Relaxed structures from a DFT study of the L12 Al3Sc(111) / 3.5 F atoms per nm² / L12 Al3Sc(111) junction

They can include metastable forms and reference structures, such as a clean host or a free molecule. Learned potentials proposed many of the starting structures, and made any amorphous part.

The stack (Al90F3Sc30), relaxed in r2SCAN under constraints:
123
Lattice="10.0101 0 0 -5.005 8.669 0 0 0 35" pbc="T T F"
Al 1.668 0 6.5
Sc 6.673 0 6.5
Al -0.834 1.445 6.5
Al 4.171 1.445 6.5
Sc 1.668 2.89 6.5
Al 6.673 2.89 6.5
Al -0.834 4.335 6.5
Al 4.171 4.335 6.5
Sc -3.337 5.779 6.5
Al 1.668 5.779 6.5
Al -0.834 7.224 6.5
Al 4.171 7.224 6.5
Sc 3.337 0 8.859
Al 8.342 0 8.859
Al 0.834 1.445 8.859
Al 5.839 1.445 8.859
Sc -1.668 2.89 8.859
Al 3.337 2.89 8.859
Al 0.834 4.335 8.859
Al 5.839 4.335 8.859
Al -1.668 5.779 8.859
Sc 3.337 5.779 8.859
Al -4.171 7.224 8.859
Al 0.834 7.224 8.859
Al 4.995 0 11.225
Al 2.5 1.44 11.224
Al 7.513 1.452 11.224
Al -0.006 2.89 11.223
Sc 4.999 2.886 11.247
Al -2.501 4.335 11.223
Al 2.511 4.347 11.225
Sc 0.007 5.783 11.247
Al 5.009 5.774 11.231
Al -2.497 7.22 11.231
Al 2.51 7.226 11.225
Sc -5.001 8.665 11.255
Sc 6.651 0.026 13.574
Al -0.832 1.446 13.603
Al 4.142 1.446 13.604
Sc 1.666 2.924 13.571
Al 6.667 2.901 13.582
Al -0.836 4.346 13.585
Al 4.177 4.326 13.617
Sc -3.316 5.749 13.622
Al 1.686 5.807 13.604
Al -0.825 7.214 13.619
Al 4.188 7.173 13.598
Al -3.296 8.63 13.597
Al 1.107 1.483 15.779
Al 3.174 8.458 15.781
Al 5.716 1.52 15.904
Sc 8.303 2.953 15.933
Al 0.836 4.485 15.9
Al 3.334 2.907 16.02
Al 5.836 4.299 16.016
Sc 3.33 5.713 16.037
Al -1.631 5.765 16.016
Al -4.057 7.035 16.031
Al 0.828 7.238 16.021
Sc -1.601 8.643 16.04
F -0.015 0.04 16.405
F 8.09 1.042 17.147
F 0.061 2.208 17.126
Al 5.059 0.034 18.449
Sc 4.973 2.926 18.442
Al 2.451 4.309 18.448
Sc -0.009 5.829 18.445
Al 5.004 5.793 18.442
Al -2.507 7.236 18.442
Al 2.58 1.387 18.505
Al -2.5 4.339 18.454
Al 2.52 7.126 18.508
Sc -4.984 8.639 18.655
Al 7.413 1.612 18.776
Al -0.085 3.055 18.775
Sc -3.35 5.812 20.838
Al 1.69 0.007 20.908
Al -0.84 1.464 20.911
Al 4.185 1.452 20.863
Sc 1.682 2.885 20.883
Al 6.613 2.941 20.945
Al 4.157 4.348 20.858
Al -0.838 4.417 20.944
Al 1.665 5.776 20.863
Al -0.829 7.247 20.858
Al 4.163 7.214 20.909
Sc 1.673 8.66 20.883
Sc 3.344 0.013 23.238
Al 3.35 2.903 23.249
Sc 3.334 5.787 23.238
Al 0.826 7.224 23.248
Al 8.335 0.008 23.267
Al 0.842 1.461 23.267
Al 5.836 1.463 23.256
Sc -1.668 2.904 23.252
Al 0.832 4.352 23.257
Al 5.833 4.352 23.257
Al -1.671 5.8 23.257
Al -4.168 7.233 23.259
Sc 0.002 0.013 25.627
Al 5.007 0.013 25.627
Al 2.504 1.458 25.627
Al 7.509 1.458 25.627
Al 0.002 2.903 25.627
Sc 5.007 2.903 25.627
Al -2.501 4.348 25.627
Al 2.504 4.348 25.627
Sc 0.002 5.793 25.627
Al 5.007 5.793 25.627
Al -2.501 7.238 25.627
Al 2.504 7.238 25.627
Al 1.67 0.013 27.986
Sc 6.675 0.013 27.986
Al -0.833 1.458 27.986
Al 4.172 1.458 27.986
Sc 1.67 2.903 27.986
Al 6.675 2.903 27.986
Al -0.833 4.348 27.986
Al 4.172 4.348 27.986
Sc -3.335 5.793 27.986
Al 1.67 5.793 27.986
Al -0.833 7.238 27.986
Al 4.172 7.238 27.986

The stack (Al90F3Sc30), relaxed in r2SCAN under constraints:
123
Lattice="10.0101 0 0 -5.005 8.669 0 0 0 35" pbc="T T F"
Al 1.668 0 6.5
Sc 6.673 0 6.5
Al -0.834 1.445 6.5
Al 4.171 1.445 6.5
Sc 1.668 2.89 6.5
Al 6.673 2.89 6.5
Al -0.834 4.335 6.5
Al 4.171 4.335 6.5
Sc -3.337 5.779 6.5
Al 1.668 5.779 6.5
Al -0.834 7.224 6.5
Al 4.171 7.224 6.5
Sc 3.337 0 8.859
Al 8.342 0 8.859
Al 0.834 1.445 8.859
Al 5.839 1.445 8.859
Sc -1.668 2.89 8.859
Al 3.337 2.89 8.859
Al 0.834 4.335 8.859
Al 5.839 4.335 8.859
Al -1.668 5.779 8.859
Sc 3.337 5.779 8.859
Al -4.171 7.224 8.859
Al 0.834 7.224 8.859
Al 4.986 0.001 11.242
Al 7.485 1.438 11.202
Al -2.49 4.315 11.243
Al 2.511 4.349 11.239
Al 5.011 5.773 11.227
Al -2.496 7.2 11.202
Al 2.496 7.225 11.226
Sc 4.987 8.636 11.183
Al 2.488 1.452 11.254
Al 0.015 2.879 11.253
Sc 5.008 2.892 11.272
Sc 0 5.783 11.271
Al 9.08 1.474 13.455
Al -3.263 8.599 13.456
Sc 6.654 0.017 13.619
Al 4.153 1.394 13.606
Al -0.869 4.294 13.606
Al 4.209 4.413 13.594
Sc -3.309 5.768 13.617
Al 1.72 5.85 13.592
Al 4.19 7.253 13.649
Al 6.674 2.891 13.707
Sc 1.734 3.001 13.684
Al -0.831 7.224 13.707
F 0.726 1.256 14.407
Al 3.73 2.889 15.785
Al 0.64 4.674 15.781
Al 5.776 6.985 15.977
Al 3.166 8.495 15.98
Al 5.954 1.449 16.114
Al 5.925 4.333 16.08
Sc 3.297 5.705 16.104
Al -1.719 5.876 16.113
Al 0.796 7.295 16.081
Sc 3.391 0.103 16.164
Sc -1.603 2.984 16.163
F 9.35 1.09 16.375
F -3.725 8.637 16.374
Al 1.626 2.815 17.168
Sc 0.089 0.15 18.444
Al 5.094 0 18.536
Sc 4.97 2.948 18.492
Al -2.54 4.409 18.534
Sc 0.076 5.768 18.491
Al 5.078 5.897 18.494
Al 2.573 7.34 18.493
Al 7.443 1.497 18.602
Al -2.419 7.192 18.6
Al 2.676 4.626 18.746
Al 2.721 1.223 18.83
Al -0.295 2.964 18.834
Al 6.714 2.942 20.908
Sc 1.71 2.952 20.921
Al -0.799 7.279 20.908
Al 4.208 7.278 20.873
Al 1.667 0.024 20.986
Sc 6.703 0.043 20.961
Al -0.804 1.448 20.988
Al 4.248 1.515 20.994
Al -0.802 4.433 20.996
Al 4.233 4.387 20.962
Sc -3.307 5.822 20.96
Al 1.691 5.854 20.961
Sc 3.38 0.044 23.31
Al 8.38 0.051 23.327
Al 0.873 1.502 23.319
Al 5.878 1.499 23.331
Sc -1.643 2.944 23.31
Al 3.366 2.944 23.317
Al 0.874 4.384 23.316
Al 5.873 4.385 23.326
Al -1.635 5.835 23.332
Sc 3.379 5.844 23.297
Al -4.138 7.28 23.327
Al 0.87 7.274 23.327
Sc 0.037 0.054 25.692
Al 5.042 0.054 25.692
Al 2.539 1.499 25.692
Al 7.544 1.499 25.692
Al 0.037 2.943 25.692
Sc 5.042 2.943 25.692
Al -2.466 4.388 25.692
Al 2.539 4.388 25.692
Sc 0.037 5.833 25.692
Al 5.042 5.833 25.692
Al -2.466 7.278 25.692
Al 2.539 7.278 25.692
Al 1.705 0.054 28.052
Sc 6.71 0.054 28.052
Al -0.797 1.499 28.052
Al 4.208 1.499 28.052
Sc 1.705 2.943 28.052
Al 6.71 2.943 28.052
Al -0.797 4.388 28.052
Al 4.208 4.388 28.052
Sc -3.3 5.833 28.052
Al 1.705 5.833 28.052
Al -0.797 7.278 28.052
Al 4.208 7.278 28.052

The stack (Al90F3Sc30), relaxed in r2SCAN under constraints:
123
Lattice="10.0101 0 0 -5.005 8.669 0 0 0 35" pbc="T T F"
Al 1.668 0 6.5
Sc 6.673 0 6.5
Al -0.834 1.445 6.5
Al 4.171 1.445 6.5
Sc 1.668 2.89 6.5
Al 6.673 2.89 6.5
Al -0.834 4.335 6.5
Al 4.171 4.335 6.5
Sc -3.337 5.779 6.5
Al 1.668 5.779 6.5
Al -0.834 7.224 6.5
Al 4.171 7.224 6.5
Sc 3.337 0 8.859
Al 8.342 0 8.859
Al 0.834 1.445 8.859
Al 5.839 1.445 8.859
Sc -1.668 2.89 8.859
Al 3.337 2.89 8.859
Al 0.834 4.335 8.859
Al 5.839 4.335 8.859
Al -1.668 5.779 8.859
Sc 3.337 5.779 8.859
Al -4.171 7.224 8.859
Al 0.834 7.224 8.859
Al 7.46 1.428 11.215
Al 2.506 1.501 11.189
Al 0.049 2.919 11.188
Al 2.526 4.375 11.236
Al 5.015 5.759 11.229
Al -2.49 7.169 11.211
Al 2.483 7.222 11.23
Sc 4.991 8.642 11.205
Al 4.986 0 11.268
Sc 4.994 2.898 11.276
Al -2.492 4.317 11.267
Sc 0.014 5.774 11.277
Al 1.815 0.039 13.301
Al -0.861 1.59 13.305
Al 4.101 7.093 13.511
Sc 1.741 3.01 13.611
Sc 6.679 5.762 13.646
Sc 1.652 8.664 13.648
Al 4.161 1.414 13.674
Al 6.645 2.924 13.662
Al -0.857 4.308 13.676
Al 4.206 4.337 13.665
Al 1.657 5.809 13.664
Al -0.793 7.214 13.664
F 0.754 1.343 14.589
F 8.545 0.969 14.947
F -3.434 7.92 14.967
Al 5.808 1.447 16.126
Al 3.372 2.879 16.09
Al 0.803 4.364 16.087
Al 5.858 4.367 16.107
Sc 3.313 5.74 16.086
Al -1.656 5.755 16.126
Al 0.852 7.259 16.109
Sc 8.304 2.928 16.18
Sc -1.616 8.658 16.178
Al 5.72 7.109 16.384
Al 3.298 8.512 16.389
Al 0.956 1.672 16.486
Al 7.493 1.437 18.524
Sc 5.006 2.89 18.511
Al 2.479 4.296 18.5
Al 7.493 4.348 18.527
Sc -0.006 5.784 18.51
Al -2.508 7.21 18.522
Al 0.015 8.665 18.529
Sc 0.008 0.018 18.6
Al 2.565 1.408 18.607
Al -0.068 2.93 18.61
Al 4.949 5.747 18.59
Al 2.499 7.159 18.592
Al 9.164 1.45 20.928
Al 4.184 1.451 20.922
Sc 1.662 2.883 20.914
Al 6.667 2.893 20.906
Al 4.161 4.324 20.91
Al -0.838 4.35 20.923
Al 1.661 5.767 20.91
Sc 6.668 5.779 20.903
Al -0.831 7.222 20.905
Al 4.165 7.217 20.93
Al -3.331 8.663 20.927
Sc 1.665 8.667 20.904
Al 0.829 1.44 23.287
Al 5.833 1.444 23.282
Al 3.333 2.885 23.285
Sc 8.334 2.887 23.269
Al 0.826 4.333 23.284
Al 5.831 4.326 23.277
Al -1.672 5.776 23.283
Sc 3.331 5.774 23.268
Al 0.826 7.215 23.277
Al 5.835 7.219 23.288
Sc -1.67 8.663 23.269
Al 3.329 8.665 23.287
Al 2.497 1.441 25.652
Al 7.502 1.441 25.652
Al -0.006 2.885 25.652
Sc 5 2.885 25.652
Al 2.497 4.33 25.652
Al 7.502 4.33 25.652
Sc -0.005 5.775 25.652
Al 5 5.775 25.652
Al -2.508 7.22 25.652
Al 2.497 7.22 25.652
Al -0.005 8.665 25.652
Sc 5 8.665 25.652
Al 4.165 1.441 28.012
Al 9.17 1.441 28.012
Sc 1.663 2.885 28.012
Al 6.668 2.885 28.012
Al -0.84 4.33 28.012
Al 4.165 4.33 28.012
Al 1.663 5.775 28.012
Sc 6.668 5.775 28.012
Al -0.84 7.22 28.012
Al 4.165 7.22 28.012
Al -3.342 8.665 28.012
Sc 1.663 8.665 28.012

The stack (Al90F3Sc30), relaxed in r2SCAN under constraints:
123
Lattice="10.0101 0 0 -5.005 8.669 0 0 0 35" pbc="T T F"
Al 1.668 0 6.5
Sc 6.673 0 6.5
Al -0.834 1.445 6.5
Al 4.171 1.445 6.5
Sc 1.668 2.89 6.5
Al 6.673 2.89 6.5
Al -0.834 4.335 6.5
Al 4.171 4.335 6.5
Sc -3.337 5.779 6.5
Al 1.668 5.779 6.5
Al -0.834 7.224 6.5
Al 4.171 7.224 6.5
Sc 3.337 0 8.859
Al 8.342 0 8.859
Al 0.834 1.445 8.859
Al 5.839 1.445 8.859
Sc -1.668 2.89 8.859
Al 3.337 2.89 8.859
Al 0.834 4.335 8.859
Al 5.839 4.335 8.859
Al -1.668 5.779 8.859
Sc 3.337 5.779 8.859
Al -4.171 7.224 8.859
Al 0.834 7.224 8.859
Al 4.996 0 11.214
Al 2.497 1.441 11.239
Al 7.512 1.454 11.218
Al 0.01 2.899 11.223
Al -2.494 4.331 11.234
Al 2.51 4.328 11.23
Sc 0.001 5.779 11.239
Al 5.017 5.765 11.226
Al -2.51 7.225 11.228
Al 2.51 7.213 11.212
Sc 10.005 -0.001 11.254
Sc 5.008 2.884 11.259
Sc 1.662 8.658 13.538
Al 1.648 0 13.633
Al 4.136 1.436 13.594
Al -0.848 1.524 13.56
Sc 1.662 2.9 13.645
Al 6.674 2.877 13.644
Al 4.186 4.31 13.627
Al -0.813 4.375 13.621
Sc -3.32 5.755 13.631
Al 1.7 5.763 13.576
Al 4.19 7.156 13.564
Al -0.884 7.257 13.552
Al 8.53 0.016 15.647
Al 0.725 7.188 15.73
Al 5.698 1.479 15.906
Sc 3.297 0.043 16.016
Al 0.82 1.433 16.048
Al 3.317 2.912 16.044
Sc -1.603 2.998 15.996
Al 5.842 4.295 16.041
Al 0.864 4.39 16.033
Sc 3.392 5.733 15.978
Al -1.642 5.824 16.033
Al -4.099 7.203 16.014
F 7.446 1.18 16.845
F 3.285 7.754 17.26
F 1.044 7.435 17.661
Al 2.487 1.473 18.463
Al -0.021 2.859 18.476
Sc 4.961 2.925 18.493
Al 7.494 4.311 18.474
Al 2.518 4.375 18.457
Sc -0.048 5.692 18.511
Al 5.073 5.75 18.492
Al -2.454 7.265 18.468
Sc -4.924 8.667 18.525
Al 4.921 0.132 18.604
Al 7.489 1.584 18.777
Al 2.593 7.07 18.862
Al 1.709 0.02 20.881
Al -0.793 1.447 20.93
Al 4.174 1.501 20.914
Sc 1.668 2.911 20.861
Al -0.844 4.316 20.884
Al 4.173 4.375 20.874
Sc -3.295 5.799 20.876
Al 1.604 5.773 20.95
Al -0.81 7.252 20.864
Al 4.252 7.264 20.943
Sc 6.691 0.032 20.971
Al 6.632 2.938 20.955
Sc 3.357 0.02 23.249
Al 8.367 0.021 23.295
Al 0.857 1.463 23.277
Al 5.846 1.475 23.293
Sc -1.654 2.909 23.268
Al 3.349 2.917 23.269
Al 0.843 4.343 23.284
Al 5.848 4.361 23.279
Al -1.649 5.794 23.274
Sc 3.349 5.804 23.253
Al -4.14 7.242 23.281
Al 0.84 7.236 23.29
Sc 0.014 0.02 25.648
Al 5.019 0.02 25.648
Al 2.517 1.465 25.648
Al 7.522 1.465 25.648
Al 0.014 2.909 25.648
Sc 5.019 2.909 25.648
Al -2.488 4.354 25.648
Al 2.517 4.354 25.648
Sc 0.014 5.799 25.648
Al 5.019 5.799 25.648
Al -2.488 7.244 25.648
Al 2.517 7.244 25.648
Al 1.683 0.02 28.008
Sc 6.688 0.02 28.008
Al -0.82 1.465 28.008
Al 4.185 1.465 28.008
Sc 1.683 2.909 28.008
Al 6.688 2.909 28.008
Al -0.82 4.354 28.008
Al 4.185 4.354 28.008
Sc -3.323 5.799 28.008
Al 1.683 5.799 28.008
Al -0.82 7.244 28.008
Al 4.185 7.244 28.008

The stack (Al90F3Sc30), relaxed in r2SCAN under constraints:
123
Lattice="10.0101 0 0 -5.005 8.669 0 0 0 35" pbc="T T F"
Al 1.668 0 6.5
Sc 6.673 0 6.5
Al -0.834 1.445 6.5
Al 4.171 1.445 6.5
Sc 1.668 2.89 6.5
Al 6.673 2.89 6.5
Al -0.834 4.335 6.5
Al 4.171 4.335 6.5
Sc -3.337 5.779 6.5
Al 1.668 5.779 6.5
Al -0.834 7.224 6.5
Al 4.171 7.224 6.5
Sc 3.337 0 8.859
Al 8.342 0 8.859
Al 0.834 1.445 8.859
Al 5.839 1.445 8.859
Sc -1.668 2.89 8.859
Al 3.337 2.89 8.859
Al 0.834 4.335 8.859
Al 5.839 4.335 8.859
Al -1.668 5.779 8.859
Sc 3.337 5.779 8.859
Al -4.171 7.224 8.859
Al 0.834 7.224 8.859
Al 5.011 0.001 11.219
Al 2.511 1.435 11.232
Al 7.516 1.455 11.235
Al 0.002 2.885 11.224
Al 2.509 4.332 11.224
Al 7.504 4.328 11.227
Sc 0.003 5.775 11.24
Al 5.006 5.779 11.228
Al -2.507 7.225 11.221
Al 2.511 7.223 11.228
Sc 0.003 0.001 11.252
Sc 5.008 2.889 11.251
Al -0.893 7.266 13.529
Al 1.657 0.002 13.621
Sc 6.699 0.009 13.596
Al -0.823 1.449 13.628
Al 4.186 1.444 13.608
Sc 1.69 2.878 13.597
Al 6.667 2.878 13.633
Al -0.884 4.299 13.555
Al 4.182 4.333 13.606
Al 1.689 5.764 13.597
Sc 6.657 5.771 13.614
Al 4.186 7.227 13.604
Al 0.715 7.191 15.664
Al 0.674 4.314 15.758
Al 3.455 2.845 15.936
Sc 3.308 0.031 15.972
Al 8.434 0.018 15.979
Al 5.86 1.409 16.045
Al 0.862 1.495 16.034
Sc 8.33 2.863 16.047
Al 5.86 4.333 16.016
Al -1.652 5.737 15.955
Sc 3.417 5.78 15.961
Al -4.135 7.228 16.022
F 1.718 4.848 17.228
F 1.281 7.099 17.469
F -0.942 7.732 17.987
Sc 0.05 0.032 18.443
Al 2.477 1.609 18.447
Sc 5.04 2.955 18.446
Al -2.695 7.102 18.448
Al 7.551 1.443 18.483
Al -2.494 4.341 18.457
Al 4.947 5.793 18.484
Al -0.078 2.849 18.554
Sc -0.037 5.695 18.617
Al 5.124 0.31 18.788
Al 2.669 4.368 18.776
Al 2.665 7.303 18.758
Al 1.75 0.031 20.846
Al -0.792 1.456 20.905
Sc 1.67 2.928 20.927
Al 6.71 2.914 20.885
Sc -3.28 5.795 20.875
Al 1.714 5.814 20.923
Sc 6.727 0.041 20.995
Al 4.183 1.526 20.954
Al -0.816 4.337 20.953
Al 4.244 4.346 20.968
Al -0.771 7.229 21.009
Al 4.27 7.287 20.958
Sc 3.366 0.042 23.289
Al 8.392 0.031 23.319
Al 0.863 1.465 23.294
Al 5.861 1.496 23.31
Sc -1.641 2.91 23.281
Al 3.365 2.932 23.312
Al 0.86 4.367 23.308
Al 5.875 4.368 23.299
Al -1.64 5.806 23.312
Sc 3.374 5.82 23.287
Al 0.859 7.249 23.323
Al -4.125 7.26 23.29
Sc 0.036 0.033 25.676
Al 5.041 0.033 25.676
Al 2.538 1.478 25.676
Al 7.543 1.478 25.676
Al 0.036 2.923 25.676
Sc 5.041 2.923 25.676
Al -2.467 4.368 25.676
Al 2.538 4.368 25.676
Sc 0.036 5.812 25.676
Al 5.041 5.812 25.676
Al -2.467 7.257 25.676
Al 2.538 7.257 25.676
Al 1.704 0.033 28.036
Sc 6.709 0.033 28.036
Al -0.799 1.478 28.036
Al 4.206 1.478 28.036
Sc 1.704 2.923 28.036
Al 6.709 2.923 28.036
Al -0.799 4.368 28.036
Al 4.206 4.368 28.036
Sc -3.301 5.812 28.036
Al 1.704 5.812 28.036
Al -0.799 7.257 28.036
Al 4.206 7.257 28.036

One of the parted halves (Al45FSc14), relaxed in r2SCAN with the first 24 atoms held:
60
Lattice="10.0101 0 0 -5.005 8.669 0 0 0 35" pbc="T T F"
Al 1.668 0 6.5
Sc 6.673 0 6.5
Al -0.834 1.445 6.5
Al 4.171 1.445 6.5
Sc 1.668 2.89 6.5
Al 6.673 2.89 6.5
Al -0.834 4.335 6.5
Al 4.171 4.335 6.5
Sc -3.337 5.779 6.5
Al 1.668 5.779 6.5
Al -0.834 7.224 6.5
Al 4.171 7.224 6.5
Sc 3.337 0 8.859
Al 8.342 0 8.859
Al 0.834 1.445 8.859
Al 5.839 1.445 8.859
Sc -1.668 2.89 8.859
Al 3.337 2.89 8.859
Al 0.834 4.335 8.859
Al 5.839 4.335 8.859
Al -1.668 5.779 8.859
Sc 3.337 5.779 8.859
Al -4.171 7.224 8.859
Al 0.834 7.224 8.859
Sc 10.002 0.009 11.244
Al 2.502 1.439 11.21
Al 7.508 1.453 11.239
Al -0.013 2.891 11.219
Sc 5.008 2.893 11.233
Al -2.497 4.337 11.235
Al 2.511 4.347 11.21
Al 5.007 5.786 11.225
Al -2.498 7.231 11.242
Al 2.498 7.224 11.227
Al -0.003 8.668 11.238
Sc -0.001 5.78 11.259
Sc 1.667 2.926 13.508
Al 4.129 1.417 13.615
Al 4.194 4.288 13.608
Al 1.638 5.795 13.63
Sc 6.667 5.764 13.58
Al 4.194 7.209 13.589
Al -3.287 8.666 13.631
Sc 1.697 8.667 13.596
Al -0.787 1.4 13.692
Al 6.659 2.871 13.653
Al -0.837 4.333 13.655
Al -0.843 7.247 13.754
Al 1.024 1.377 15.857
Al 5.588 1.409 15.856
Sc 3.366 5.741 15.897
Al 3.372 2.903 15.958
Al -1.608 5.717 16.004
Al 0.854 7.165 16.005
Al -4.184 7.289 15.952
Sc 8.349 2.777 16.059
Al 0.833 4.33 16.075
Al 5.85 4.263 16.07
Al 3.415 8.524 16.108
F 8.221 1.142 17.364

One of the parted halves (Al42F2Sc15), relaxed in r2SCAN with the first 24 atoms held:
59
Lattice="10.0101 0 0 -5.005 8.669 0 0 0 35" pbc="T T F"
Al 2.523 1.408 25.43
Al 7.528 1.408 25.43
Al 0.02 2.853 25.43
Sc 5.025 2.853 25.43
Al -2.482 4.298 25.43
Al 2.523 4.298 25.43
Sc 0.02 5.743 25.43
Al 5.025 5.743 25.43
Al -2.482 7.188 25.43
Al 2.523 7.188 25.43
Sc -4.985 8.633 25.43
Al 0.02 8.633 25.43
Al -0.814 1.408 27.789
Al 4.191 1.408 27.789
Sc 1.689 2.853 27.789
Al 6.694 2.853 27.789
Al -0.814 4.298 27.789
Al 4.191 4.298 27.789
Sc -3.316 5.743 27.789
Al 1.689 5.743 27.789
Al -0.814 7.188 27.789
Al 4.191 7.188 27.789
Al -3.316 8.633 27.789
Sc 1.689 8.633 27.789
F 1.811 0.125 17.182
F -0.732 7.374 17.183
Al 7.616 1.432 18.339
Al -0.155 2.954 18.283
Al 7.418 4.158 18.344
Al 2.496 4.39 18.339
Al 4.956 5.578 18.339
Sc -0.053 5.867 18.335
Al 2.696 7.09 18.285
Sc -4.841 8.632 18.335
Sc 3.391 0.022 18.425
Al 6.67 2.836 20.598
Al 4.185 4.27 20.594
Al 9.172 1.418 20.671
Al 4.248 1.509 20.719
Sc 1.659 2.833 20.656
Al -0.863 4.28 20.661
Al 1.706 5.728 20.674
Sc -3.296 5.781 20.657
Al 4.198 7.138 20.66
Sc 1.682 8.599 20.657
Al -0.785 7.158 20.753
Al -3.359 8.644 20.753
Al 5.861 1.41 23.047
Al 3.356 2.856 23.048
Al 0.857 4.294 23.047
Al 5.858 4.296 23.044
Al 3.353 8.632 23.047
Al 0.85 1.413 23.06
Sc -1.646 2.851 23.059
Al -1.651 5.734 23.059
Sc 3.355 5.744 23.059
Al 0.86 7.188 23.06
Al 5.853 7.182 23.058
Sc -1.652 8.626 23.075

One of the parted halves (Al51F3Sc17), relaxed in r2SCAN with the first 24 atoms held:
71
Lattice="10.0101 0 0 -5.005 8.669 0 0 0 35" pbc="T T F"
Al 1.668 0 6.5
Sc 6.673 0 6.5
Al -0.834 1.445 6.5
Al 4.171 1.445 6.5
Sc 1.668 2.89 6.5
Al 6.673 2.89 6.5
Al -0.834 4.335 6.5
Al 4.171 4.335 6.5
Sc -3.337 5.779 6.5
Al 1.668 5.779 6.5
Al -0.834 7.224 6.5
Al 4.171 7.224 6.5
Sc 3.337 0 8.859
Al 8.342 0 8.859
Al 0.834 1.445 8.859
Al 5.839 1.445 8.859
Sc -1.668 2.89 8.859
Al 3.337 2.89 8.859
Al 0.834 4.335 8.859
Al 5.839 4.335 8.859
Al -1.668 5.779 8.859
Sc 3.337 5.779 8.859
Al -4.171 7.224 8.859
Al 0.834 7.224 8.859
Al 5.003 -0.001 11.24
Al 2.506 1.437 11.234
Al 7.505 1.445 11.222
Al -0.001 2.888 11.223
Sc 5.008 2.893 11.234
Al -2.498 4.338 11.229
Al 2.505 4.334 11.223
Al 5.009 5.781 11.224
Al -2.498 7.228 11.244
Al 2.499 7.222 11.228
Sc 4.999 8.666 11.233
Sc 0.003 5.779 11.255
Al -0.802 1.438 13.598
Al 4.153 1.401 13.63
Sc 1.655 2.908 13.57
Al 6.654 2.875 13.605
Al 4.165 4.297 13.606
Al -0.833 4.367 13.624
Al 1.648 5.799 13.626
Sc 6.667 5.754 13.595
Al 4.2 7.241 13.606
Al -3.292 8.664 13.633
Sc 1.698 8.667 13.588
Al -0.856 7.267 13.692
Al 8.385 0.023 15.946
Sc -1.669 2.9 15.9
Al 5.812 4.325 15.936
Sc 3.344 5.785 15.892
Al 0.935 1.424 15.956
Al 5.799 1.362 15.983
Al 3.306 2.806 15.98
Al 0.809 4.381 16.004
Al -4.059 7.227 16.004
Al -1.647 5.871 16.128
Al 0.754 7.262 16.123
Sc 3.293 0.118 17.511
Al 2.437 4.322 18.236
Al 2.675 7.328 18.248
Sc 0.169 0.053 18.343
Al 7.666 1.477 18.317
Sc 4.97 2.764 18.331
Al 7.388 4.333 18.306
Al -0.017 3.155 18.363
Al 4.897 5.682 18.407
F 4.229 1.068 19.067
F -3.001 8.515 19.08
F -1.118 4.384 19.338

One of the parted halves (Al45Sc14), relaxed in r2SCAN with the first 24 atoms held:
59
Lattice="10.0101 0 0 -5.005 8.669 0 0 0 35" pbc="T T F"
Al 1.668 0 6.5
Sc 6.673 0 6.5
Al -0.834 1.445 6.5
Al 4.171 1.445 6.5
Sc 1.668 2.89 6.5
Al 6.673 2.89 6.5
Al -0.834 4.335 6.5
Al 4.171 4.335 6.5
Sc -3.337 5.779 6.5
Al 1.668 5.779 6.5
Al -0.834 7.224 6.5
Al 4.171 7.224 6.5
Sc 3.337 0 8.859
Al 8.342 0 8.859
Al 0.834 1.445 8.859
Al 5.839 1.445 8.859
Sc -1.668 2.89 8.859
Al 3.337 2.89 8.859
Al 0.834 4.335 8.859
Al 5.839 4.335 8.859
Al -1.668 5.779 8.859
Sc 3.337 5.779 8.859
Al -4.171 7.224 8.859
Al 0.834 7.224 8.859
Al 4.997 0 11.234
Al 2.506 1.437 11.234
Al 7.505 1.45 11.22
Al -0.003 2.885 11.22
Al -2.497 4.335 11.22
Al 2.508 4.334 11.22
Al 5.002 5.784 11.22
Al -2.499 7.231 11.234
Al 2.5 7.219 11.22
Sc 0.002 0 11.251
Sc 5.003 2.887 11.251
Sc -0.002 5.781 11.251
Sc 1.661 2.903 13.55
Sc 6.689 0 13.551
Al -0.815 1.426 13.62
Al 6.645 2.882 13.619
Al 4.177 4.308 13.619
Al -0.827 4.362 13.62
Al 1.64 5.788 13.618
Sc 6.666 5.766 13.55
Al 4.189 7.243 13.619
Al 1.703 0 13.731
Al 4.152 1.414 13.732
Al -0.853 7.255 13.732
Sc 8.339 2.891 15.915
Sc 3.334 5.779 15.915
Al 0.774 1.406 15.965
Al 5.832 1.515 15.969
Al 3.399 2.92 15.969
Al -1.606 5.751 15.969
Al 0.826 7.155 15.968
Al 5.778 7.265 15.965
Al 8.341 0.001 16.07
Al 0.831 4.337 16.066
Al 5.836 4.333 16.067

One of the parted halves (Al42F3Sc15), relaxed in r2SCAN with the first 24 atoms held:
60
Lattice="10.0101 0 0 -5.005 8.669 0 0 0 35" pbc="T T F"
Al 2.523 1.408 25.43
Al 7.528 1.408 25.43
Al 0.02 2.853 25.43
Sc 5.025 2.853 25.43
Al -2.482 4.298 25.43
Al 2.523 4.298 25.43
Sc 0.02 5.743 25.43
Al 5.025 5.743 25.43
Al -2.482 7.188 25.43
Al 2.523 7.188 25.43
Sc -4.985 8.633 25.43
Al 0.02 8.633 25.43
Al -0.814 1.408 27.789
Al 4.191 1.408 27.789
Sc 1.689 2.853 27.789
Al 6.694 2.853 27.789
Al -0.814 4.298 27.789
Al 4.191 4.298 27.789
Sc -3.316 5.743 27.789
Al 1.689 5.743 27.789
Al -0.814 7.188 27.789
Al 4.191 7.188 27.789
Al -3.316 8.633 27.789
Sc 1.689 8.633 27.789
F -3.289 8.425 17.085
F 4.247 0.971 17.272
F -1.715 6.062 17.455
Sc -1.629 8.03 18.143
Al 7.728 1.665 18.235
Sc 4.946 2.607 18.29
Al -2.381 4.5 18.256
Al 4.881 5.586 18.308
Al 2.653 7.125 18.324
Sc -4.867 8.637 18.313
Al 0.02 3.013 18.386
Al 2.448 4.391 18.355
Sc 6.709 0.005 20.612
Al -0.781 1.454 20.644
Al 6.692 2.869 20.642
Al -0.833 4.338 20.587
Al 4.153 4.265 20.642
Al 1.664 5.763 20.576
Al 4.181 1.348 20.723
Sc 1.705 2.825 20.714
Sc 6.648 5.752 20.715
Al 4.177 7.174 20.657
Al -3.27 8.603 20.672
Al -0.775 7.125 20.759
Al 5.861 1.407 23.039
Sc 8.359 2.853 23.038
Sc 3.364 5.738 23.046
Al 0.861 7.194 23.045
Al 3.344 8.631 23.042
Al 0.843 1.411 23.062
Al 3.36 2.852 23.065
Al 0.852 4.31 23.056
Al 5.856 4.29 23.061
Al -1.651 5.743 23.068
Al 5.848 7.193 23.057
Sc -1.664 8.638 23.095
